Relaxed structures: P-4m2 Si3Ge(110) [diamond structure (100)] on Amm2 BaTiO3(100)

1 cell of Si3Ge(110) on 2 of BaTiO3(100), with [1-10] along [010]; the film is strained by +3.6% and +3.4% in the plane and −3.1% along its normal. The learned potential PET-MAD placed the film on the substrate, for up to three pairs of terminations. DFT then relaxed up to 6 Å on each side of the interface, with the rest of the substrate held and the rest of the film rigid, and the same atoms of each slab alone.

The interface (Ba10Ge9H4O30Si27Ti10), relaxed in r2SCAN+rVV10:
90
Lattice="-4.0028 4.0134 0 -4.024 -4.0134 0 0 0 57.6" pbc="T T F"
O -5.97 -1.949 6.84
O -1.956 -1.949 6.84
Ba -8.022 -0.003 6.887
Ba -4.009 -0.003 6.887
O -3.953 -1.967 8.747
O -5.979 0.068 8.747
O -1.966 0.068 8.747
Ti -6.043 1.973 8.732
O -3.942 2.046 8.747
Ti -2.029 1.973 8.732
O -5.971 -1.951 10.775
O -1.958 -1.951 10.775
Ba -8.021 0.003 10.783
Ba -4.007 0.003 10.783
O -3.937 -1.958 12.745
Ti -2.053 -2.048 12.745
O -5.971 0.081 12.745
O -1.958 0.081 12.745
Ti -2.043 1.965 12.745
O -3.927 2.055 12.745
Ba -4.019 -4.008 14.731
O -5.97 -1.952 14.731
O -1.957 -1.952 14.731
Ba -4.008 0.005 14.731
O -3.937 -1.958 16.717
Ti -2.053 -2.048 16.717
O -5.971 0.081 16.717
O -1.958 0.081 16.717
Ti -2.043 1.965 16.717
O -3.927 2.055 16.717
Ba -4.019 -4.008 18.702
O -5.97 -1.952 18.702
O -1.957 -1.952 18.702
Ba -4.008 0.005 18.702
O -3.929 -1.952 20.723
O -5.969 0.093 20.687
O -1.951 0.092 20.687
Ti -6.057 1.953 20.679
Ti -2.048 1.953 20.684
O -3.923 2.054 20.668
O -6.037 -1.93 22.671
Ba -3.993 0.029 22.692
O -5.911 2.083 22.672
Ba -3.983 3.969 22.677
O -3.986 -1.972 24.495
Ti -5.836 -2.121 24.626
Ti -2.141 -2.122 24.606
O -5.992 0.125 24.63
O -1.969 0.127 24.633
O -3.972 2.109 24.922
Si -3.979 2.186 26.566
Si -5.801 -1.811 27.326
Ge -2.251 -1.803 27.297
Si -6.02 0.179 28.671
Si -1.968 0.21 28.675
Si -4.004 -3.835 30.012
Ge -3.995 0.186 30.017
Si -4.02 -1.847 31.344
Si -3.977 2.21 31.348
Si -6.012 -1.824 32.673
Ge -1.997 -1.825 32.691
Si -6.018 0.154 34.005
Si -1.982 0.211 34.005
Si -4.01 -3.831 35.322
Ge -3.999 0.182 35.34
Si -4.017 -1.852 36.654
Si -3.983 2.218 36.654
Si -6.012 -1.824 37.972
Ge -1.997 -1.825 37.989
Si -6.018 0.154 39.304
Si -1.982 0.211 39.303
Si -4.01 -3.831 40.621
Ge -3.999 0.182 40.638
Si -4.017 -1.852 41.953
Si -3.983 2.218 41.952
Si -6.012 -1.824 43.27
Ge -1.997 -1.825 43.288
Si -6.027 0.152 44.61
Si -1.98 0.212 44.599
Si -4.024 -3.835 45.921
Ge -3.993 0.178 45.942
Si -4.014 -1.862 47.263
Si -3.995 2.218 47.262
Si -6.016 -1.757 48.542
Ge -2.002 -1.938 48.59
H -2.023 1.091 49.466
H -2.031 -0.772 49.58
Si -5.993 0.121 49.91
H -7.202 0.128 50.781
H -4.784 0.116 50.782

The strained slab of P-4m2 Si3Ge(110) [diamond structure (100)] alone (Ge9H4Si27), relaxed in r2SCAN+rVV10:
40
Lattice="-4.0028 4.0134 0 -4.024 -4.0134 0 0 0 38.4" pbc="T T F"
Si -3.91 1.155 6.906
Ge -5.447 2.208 8.325
Si -2.548 2.193 8.42
Si -6.089 0.2 9.622
Si -1.931 0.215 9.633
Ge -4.012 0.111 10.95
Si -4.018 -3.767 11.022
Si -3.987 2.197 12.277
Si -4.037 -1.836 12.377
Si -6.025 -1.826 13.653
Ge -2.01 -1.826 13.671
Si -6.031 0.153 14.985
Si -1.995 0.21 14.985
Si -4.023 -3.833 16.302
Ge -4.012 0.181 16.32
Si -4.03 -1.854 17.634
Si -3.996 2.216 17.634
Si -6.025 -1.826 18.952
Ge -2.01 -1.826 18.969
Si -6.031 0.153 20.284
Si -1.995 0.21 20.283
Si -4.023 -3.833 21.601
Ge -4.012 0.181 21.618
Si -4.03 -1.854 22.933
Si -3.996 2.216 22.933
Si -6.025 -1.826 24.25
Ge -2.01 -1.826 24.267
Si -6.04 0.15 25.59
Si -1.993 0.21 25.579
Si -4.037 -3.836 26.901
Ge -4.006 0.177 26.922
Si -4.027 -1.864 28.243
Si -4.008 2.216 28.242
Si -6.029 -1.758 29.522
Ge -2.014 -1.939 29.57
H -2.037 1.089 30.446
H -2.044 -0.773 30.56
Si -6.006 0.12 30.89
H -7.215 0.127 31.761
H -4.797 0.114 31.762

The interface (Ba10Ge9H4O30Si27Ti10), relaxed in r2SCAN+rVV10:
90
Lattice="-4.0028 4.0134 0 -4.024 -4.0134 0 0 0 57.6" pbc="T T F"
O -3.867 -1.916 6.661
O -5.926 0.146 6.662
O -1.912 0.146 6.662
O -3.857 2.097 6.661
Ti -6.071 1.95 6.782
Ti -2.057 1.95 6.782
Ba -8.018 0.006 8.579
Ba -4.005 0.006 8.579
O -5.963 -1.945 8.661
O -5.952 2.068 8.661
O -3.916 -1.949 10.647
O -5.96 0.1 10.648
O -1.947 0.1 10.648
O -3.906 2.064 10.647
Ti -2.073 -2.066 10.663
Ti -2.062 1.947 10.663
Ba -4.019 -4.008 12.628
O -5.97 -1.952 12.628
O -1.957 -1.952 12.628
Ba -4.008 0.005 12.628
O -3.937 -1.958 14.614
Ti -2.053 -2.048 14.614
O -5.971 0.081 14.614
O -1.958 0.081 14.614
Ti -2.043 1.965 14.614
O -3.927 2.055 14.614
Ba -4.019 -4.008 16.6
O -5.97 -1.952 16.6
O -1.957 -1.952 16.6
Ba -4.008 0.005 16.6
O -3.937 -1.958 18.586
Ti -2.053 -2.048 18.586
O -5.971 0.081 18.586
O -1.958 0.081 18.586
Ti -2.043 1.965 18.586
O -3.927 2.055 18.586
O -5.968 -1.948 20.545
O -1.969 -1.961 20.607
Ba -8.014 0.011 20.581
Ba -4.004 0.01 20.581
Ti -6.015 2.003 22.466
O -3.907 -1.956 22.619
O -1.958 0.021 22.64
O -5.971 0.118 22.631
O -3.989 2.055 22.619
Ti -2.018 1.981 22.657
O -5.967 -1.927 24.417
Ba -7.993 0.019 24.614
Ba -3.996 0.016 24.614
O -1.974 -1.966 24.937
Si -5.986 2.024 26.61
Ge -4.272 -1.983 27.463
Si -3.805 2.026 27.527
Si -3.98 0.029 28.873
Si -0.024 0.01 28.871
Ge -6.015 0.026 30.217
Si -2.002 0.01 30.226
Si -2.019 2.004 31.548
Si -1.993 -1.968 31.559
Ge -4.017 -1.99 32.902
Si -4.008 2.023 32.884
Si -4.001 0.045 34.216
Si -0.011 -0.011 34.216
Si -2.006 0.016 35.533
Ge -6.019 0.016 35.551
Si -2 -1.961 36.865
Si -2.013 1.995 36.865
Ge -4.017 -1.99 38.2
Si -4.008 2.023 38.183
Si -4.001 0.045 39.514
Si -0.011 -0.011 39.515
Ge -6.019 0.016 40.849
Si -2.006 0.016 40.832
Si -2 -1.961 42.163
Si -2.013 1.995 42.164
Ge -4.017 -1.99 43.498
Si -4.008 2.023 43.481
Si -3.999 0.046 44.81
Si -0.02 -0.014 44.821
Si -2.021 0.013 46.132
Ge -6.013 0.012 46.153
Si -2.012 -1.962 47.473
Si -2.01 1.985 47.474
Ge -4.021 -2.104 48.801
Si -4.012 2.091 48.753
H -4.043 0.925 49.677
H -4.051 -0.938 49.791
Si -3.989 3.969 50.121
H -6.804 -0.05 50.993
H -1.195 -0.038 50.992
